Relaxed structures from a DFT study of the aqueous equilibrium [TiO(H2O)5]²⁺ + NO3⁻ + H⁺ ⇌ [Ti(NO3)(OH)(H2O)4]²⁺ + H2O; ligand, in any protonation state: nitrate

They can include metastable forms and fragments. Learned potentials proposed many of the starting structures.

A dissolved species (9 H, 1 N, 8 O and 1 Ti atoms, charge +2, singlet), relaxed in B3LYP-D4 in a continuum of water:
19
pbc="F F F"
Ti 0.135 0.347 0.062
O 1.055 0.199 -1.863
N 2.059 -0.47 -1.444
O 1.978 -0.693 -0.188
O 2.959 -0.84 -2.136
O -1.219 1.078 -1.331
O 0.538 -0.601 1.872
O -1.56 0.819 1.185
O -0.781 -1.489 -0.388
O 0.901 1.834 0.448
H -2.145 1.195 -1.055
H -1.218 0.752 -2.249
H 1.256 -1.257 1.917
H -0.193 -0.939 2.419
H -1.433 1.347 1.993
H -2.191 0.108 1.399
H -1.156 -1.671 -1.266
H -0.433 -2.327 -0.036
H 1.448 2.608 0.662

A dissolved species (11 H, 1 N, 9 O and 1 Ti atoms, charge +2, singlet), relaxed in B3LYP-D4 in a continuum of water:
22
pbc="F F F"
Ti -0.162 0.009 -0.11
O -0.355 0.159 -2.324
N 0.618 -0.615 -2.579
O 0.969 -0.9 -3.698
O 1.185 -1.059 -1.533
O 1.172 1.499 -0.765
O 0.121 1.361 1.63
O -1.21 -1.739 -0.827
O -1.657 0.947 -0.293
O 1.54 -0.703 0.931
O -0.957 -1.02 1.583
H 1.956 1.704 -0.226
H 0.79 2.345 -1.058
H -0.61 1.372 2.271
H 0.274 2.293 1.396
H -2.164 -1.586 -0.947
H -1.135 -2.509 -0.236
H -2.093 1.465 0.407
H 2.358 -0.874 0.434
H 1.786 -0.235 1.747
H -1.911 -0.922 1.747
H -0.515 -0.992 2.45

A dissolved species (9 H, 1 N, 8 O and 1 Ti atoms, charge +2, singlet), relaxed in B3LYP-D4 in a continuum of water:
19
pbc="F F F"
Ti -0.154 0.222 0.272
O 2.5 2.88 -0.011
N 1.657 2.039 0.078
O 0.527 2.085 -0.516
O 1.77 0.977 0.78
O 0.784 -0.681 -1.367
O -1.528 0.836 -1.162
O -1.537 -1.344 0.18
O 0.841 -1.271 1.337
O -0.965 0.889 1.629
H 1.405 -1.424 -1.297
H 0.444 -0.648 -2.277
H -1.249 1.363 -1.932
H -2.176 0.177 -1.468
H -1.303 -2.143 -0.326
H -1.939 -1.636 1.018
H 1.813 -1.26 1.387
H 0.568 -2.2 1.246
H -1.458 1.139 2.429

A dissolved species (11 H, 1 N, 9 O and 1 Ti atoms, charge +2, singlet), relaxed in B3LYP-D4 in a continuum of water:
22
pbc="F F F"
Ti -0.396 0.138 0.149
O 1.009 1.632 0.067
N 2.147 1.823 -0.543
O 2.68 0.877 -1.129
O 2.623 2.941 -0.483
O -0.291 1.116 2.03
O 1.27 -1.109 0.144
O 0.004 0.379 -1.942
O -0.997 -1.198 1.657
O -1.901 0.965 -0.174
O -1.344 -1.498 -0.87
H 0.153 1.982 1.999
H -0.589 -0.184 -2.47
H -1.108 -2.142 1.451
H -0.884 -2.354 -0.93
H -2.268 -1.687 -0.628
H -1.123 1.233 2.523
H 2.03 -0.82 -0.403
H 0.909 0.179 -2.245
H -2.609 0.953 -0.843
H 1.223 -2.08 0.128
H -0.54 -1.145 2.515

A dissolved species (9 H, 1 N, 8 O and 1 Ti atoms, charge +2, singlet), relaxed in B3LYP-D4 in a continuum of water:
19
pbc="F F F"
Ti 0.912 -0.023 -0.75
O -1.092 0.193 1.021
N -2.024 -0.696 1.508
O -1.969 -1.794 1.008
O -2.776 -0.298 2.356
O -0.616 0.606 -1.958
O 1.895 -0.416 0.996
O 0.98 1.975 -0.127
O 0.194 -1.933 -0.791
O 2.105 -0.127 -1.817
H -1.224 1.045 1.492
H -1.473 0.9 -1.604
H -0.472 1.044 -2.815
H 1.505 -0.261 1.874
H 2.864 -0.411 1.084
H 1.333 2.22 0.745
H 0.261 2.596 -0.337
H -0.624 -2.14 -0.292
H 0.222 -2.479 -1.595

A dissolved species with 12 outer waters (33 H, 1 N, 20 O and 1 Ti atoms, charge +2, singlet), relaxed in B3LYP-D4 in a continuum of water:
55
pbc="F F F"
Ti -0.056 1.354 0.402
O 1.296 4.896 0.07
N 0.857 3.783 0.157
O -0.051 3.31 -0.592
O 1.256 2.931 1.025
O 1.413 0.758 -0.916
O -1.252 1.194 -1.226
O -0.694 -0.603 0.602
O 1.177 0.617 1.891
O -1.385 1.799 1.496
H 2.388 0.884 -0.769
H 1.293 0.189 -1.732
H -1.018 1.689 -2.077
H -1.724 0.358 -1.502
H -0.51 -1.272 -0.148
H -1.671 -0.624 0.796
H 2.159 0.876 1.987
H 1.11 -0.337 2.048
H -2.246 1.298 1.548
O -2.484 -1.242 3.908
H -1.83 -1.889 3.57
H -1.941 -0.454 4.148
O 1.177 -0.886 -2.976
H 1.991 -1.064 -3.472
H 0.478 -0.677 -3.645
O 0.243 -4.474 0.399
H 0.052 -3.986 1.233
H 1.17 -4.748 0.473
O 4.048 1.176 -0.604
H 4.622 0.479 -0.96
H 4.335 1.993 -1.042
O -1.007 1.096 4.31
H -1.006 1.411 3.385
H -0.076 0.904 4.5
O -0.321 -2.373 -1.224
H -0.02 -3.191 -0.754
H 0.378 -2.071 -1.846
O -3.152 -0.175 1.533
H -3.08 -0.609 2.428
H -4.047 -0.328 1.198
O -0.432 -2.784 2.557
H 0.353 -2.677 3.117
H -0.417 -2.01 1.96
O -2.41 -0.975 -2.239
H -3.333 -1.208 -2.059
H -1.855 -1.705 -1.881
O -1.004 -0.25 -4.485
H -1.248 -0.613 -5.35
H -1.671 -0.581 -3.839
O -0.736 2.299 -3.532
H 0.186 2.588 -3.609
H -0.792 1.464 -4.055
O 3.684 1.17 2.116
H 3.956 1.246 1.171
H 3.845 2.044 2.504

A dissolved species (9 H, 1 N, 8 O and 1 Ti atoms, charge +2, singlet), relaxed in B3LYP-D4 in a continuum of water:
19
pbc="F F F"
Ti 0.21 0.106 0.296
O 0.688 -1.97 0.317
N -0.252 -2.289 1.123
O -0.943 -1.27 1.458
O -0.455 -3.4 1.512
O 1.285 0.483 1.58
O -1.448 1.134 1.01
O -1.092 -0.356 -1.286
O 1.663 -0.193 -1.163
O 0.397 2.016 -0.522
H 1.902 0.585 2.323
H 0.057 2.173 -1.422
H -2.052 -0.429 -1.15
H 1.267 2.45 -0.461
H -1.632 2.012 0.632
H 1.666 0.357 -1.966
H 1.885 -1.101 -1.436
H -0.845 -0.984 -1.986
H -2.3 0.68 1.14

A dissolved species (11 H, 1 N, 9 O and 1 Ti atoms, charge +2, singlet), relaxed in B3LYP-D4 in a continuum of water:
22
pbc="F F F"
Ti -0.084 0.061 0.176
O 1.426 -0.17 -1.397
N 0.85 -1.131 -2.01
O -0.227 -1.495 -1.453
O 1.291 -1.631 -3.012
O 0.434 -1.76 1.072
O -1.938 -1.013 0.414
O -1.281 0.903 -1.315
O 1.874 0.238 1.162
O -0.665 0.883 1.632
O 0.599 2.095 -0.271
H -2.159 0.546 -1.531
H -2.707 -0.494 0.706
H 0.787 2.63 0.519
H -0.293 -2.356 1.326
H 1.057 -1.699 1.817
H -1.328 1.874 -1.325
H -2.244 -1.564 -0.328
H -1.337 0.604 2.28
H 1.382 2.17 -0.844
H 2.638 0.346 0.57
H 1.925 0.963 1.808

A dissolved species (9 H, 1 N, 8 O and 1 Ti atoms, charge +2, singlet), relaxed in B3LYP-D4 in a continuum of water:
19
pbc="F F F"
Ti 0.18 -0.182 -0.186
O -0.353 -2.074 0.613
N -1.303 -2.282 -0.219
O -1.432 -1.304 -1.028
O -1.979 -3.265 -0.234
O 1.174 1.655 -0.041
O 1.241 -0.419 1.583
O -1.273 0.681 1.048
O 1.382 -0.768 -1.266
O -0.765 1.042 -1.595
H 2.146 1.645 -0.1
H 0.931 2.263 0.68
H 0.947 -1.063 2.251
H 1.607 0.348 2.057
H -1.926 1.329 0.734
H -1.157 0.801 2.005
H 1.99 -0.851 -2.02
H -0.24 1.804 -1.899
H -1.17 0.637 -2.383

A dissolved species (9 H, 1 N, 8 O and 1 Ti atoms, charge +2, singlet), relaxed in B3LYP-D4 in a continuum of water:
19
pbc="F F F"
Ti 0.12 -0.318 0.173
O 0.706 -0.972 -1.779
N 1.825 -0.359 -1.757
O 1.985 0.281 -0.662
O 2.623 -0.38 -2.646
O 0.776 -1.694 0.961
O -0.682 1.36 -0.808
O 0.919 1.117 1.447
O -1.521 -1.266 -0.681
O -1.396 -0.099 1.59
H 1.202 -2.492 1.314
H -1.19 1.275 -1.632
H -0.206 2.208 -0.842
H 0.327 1.679 1.977
H 1.655 1.677 1.141
H -1.648 -1.277 -1.646
H -2.391 -1.133 -0.266
H -1.198 -0.336 2.514
H -1.904 0.732 1.604

A dissolved species (9 H, 1 N, 8 O and 1 Ti atoms, charge +2, singlet), relaxed in B3LYP-D4 in a continuum of water:
19
pbc="F F F"
Ti -0.702 0.14 0.938
O 2.435 -0.467 -2.692
N 2.092 -0.251 -1.56
O 2.781 0.007 -0.602
O 0.743 -0.297 -1.288
O -2.131 -0.161 -0.563
O -1.583 0.399 2.253
O -0.555 -1.895 0.958
O 1.182 0.297 1.704
O -0.585 2.041 0.189
H 0.279 -0.503 -2.129
H -2.245 0.479 -1.287
H -2.292 -1.048 -0.929
H -1.096 -2.478 1.518
H -0.203 -2.417 0.216
H 1.389 0.875 2.457
H 1.942 0.297 1.083
H -0.237 2.238 -0.698
H -1.215 2.743 0.431

A dissolved species with 12 outer waters (33 H, 1 N, 20 O and 1 Ti atoms, charge +2, singlet), relaxed in B3LYP-D4 in a continuum of water:
55
pbc="F F F"
Ti -0.803 -1.553 0.381
O -1.129 -3.566 -0.429
N -2.327 -3.669 -0.012
O -2.7 -2.644 0.641
O -3.028 -4.628 -0.215
O -0.133 -2.041 1.877
O -2.118 -0.286 1.385
O -1.81 -0.96 -1.416
O 0.82 -1.967 -0.744
O 0.114 0.361 0.247
H -0.146 -1.95 2.924
H -0.556 1.064 0.236
H -2.443 -0.204 -1.307
H 0.77 0.609 -0.495
H -1.791 0.204 2.192
H 0.797 -1.593 -1.673
H 1.755 -1.86 -0.352
H -1.177 -0.743 -2.147
H -2.684 0.31 0.824
O 1.323 3.872 -1.812
H 1.078 4.288 -0.971
H 0.582 4.072 -2.406
O 0.37 -0.683 -2.998
H 0.93 0.084 -2.743
H 0.605 -0.947 -3.92
O 4.129 0.697 -0.308
H 5.008 0.818 -0.699
H 4.163 1.11 0.596
O 3.2 -1.804 0.22
H 3.181 -1.874 1.187
H 3.598 -0.915 0.03
O 4.02 1.62 2.227
H 3.049 1.671 2.388
H 4.349 2.52 2.378
O -3.476 0.961 -0.538
H -3.349 1.9 -0.743
H -4.45 0.784 -0.611
O -6.096 0.316 -0.71
H -6.636 0.651 0.023
H -6.538 0.646 -1.509
O 1.239 1.703 2.485
H 1.077 2.624 2.224
H 0.978 1.178 1.698
O -0.299 -1.659 4.337
H -0.606 -0.719 4.276
H 0.559 -1.629 4.79
O -1.118 0.818 3.605
H -0.276 1.26 3.334
H -1.62 1.469 4.119
O 1.758 1.179 -1.572
H 1.614 2.154 -1.657
H 2.666 1.06 -1.2
O 0.935 -1.506 -5.543
H 0.782 -0.827 -6.219
H 1.859 -1.773 -5.672

A dissolved species with 12 outer waters (33 H, 1 N, 20 O and 1 Ti atoms, charge +2, singlet), relaxed in B3LYP-D4 in a continuum of water:
55
pbc="F F F"
Ti -0.189 -1.219 -0.075
O -0.905 -2.614 -1.706
N -2.075 -2.695 -1.233
O -2.231 -2.005 -0.176
O -2.96 -3.354 -1.727
O 0.317 -2.745 0.726
O -1.23 -0.331 1.393
O -0.93 0.131 -1.383
O 1.36 -1.377 -1.392
O 1.194 0.007 0.768
H 0.573 -3.598 0.337
H 0.954 0.603 1.53
H -1.901 0.434 -1.255
H 1.963 0.434 0.281
H -0.878 0.426 1.934
H 1.645 -0.615 -1.972
H 2.2 -1.783 -1.013
H -0.732 0.118 -2.377
H -2.017 -0.757 1.874
O -3.352 0.933 -1.109
H -3.364 1.849 -0.79
H -3.9 0.418 -0.458
O 2.284 0.674 -2.852
H 2.675 1.083 -2.042
H 3.037 0.409 -3.404
O -0.245 0.243 -3.883
H -0.677 0.986 -4.333
H 0.668 0.548 -3.688
O -1.839 -3.828 2.392
H -1.072 -3.487 1.89
H -1.463 -4.199 3.205
O 3.464 3.651 0.969
H 3.994 3.578 1.779
H 3.871 4.375 0.467
O -3.191 -1.509 2.601
H -3.323 -1.236 3.522
H -2.793 -2.421 2.629
O 3.202 1.272 -0.363
H 3.332 2.141 0.094
H 4.035 0.788 -0.25
O 0.664 3.803 1.237
H 1.645 3.841 1.227
H 0.437 3.479 0.33
O 3.575 -2.379 -0.405
H 3.477 -2.542 0.547
H 3.806 -3.242 -0.782
O 0.123 1.591 2.581
H 0.298 2.488 2.161
H 0.381 1.642 3.513
O -4.879 -0.53 0.595
H -4.351 -0.903 1.335
H -5.591 -0.027 1.017
O 0.129 2.81 -1.275
H 0.954 2.755 -1.782
H -0.173 1.883 -1.209
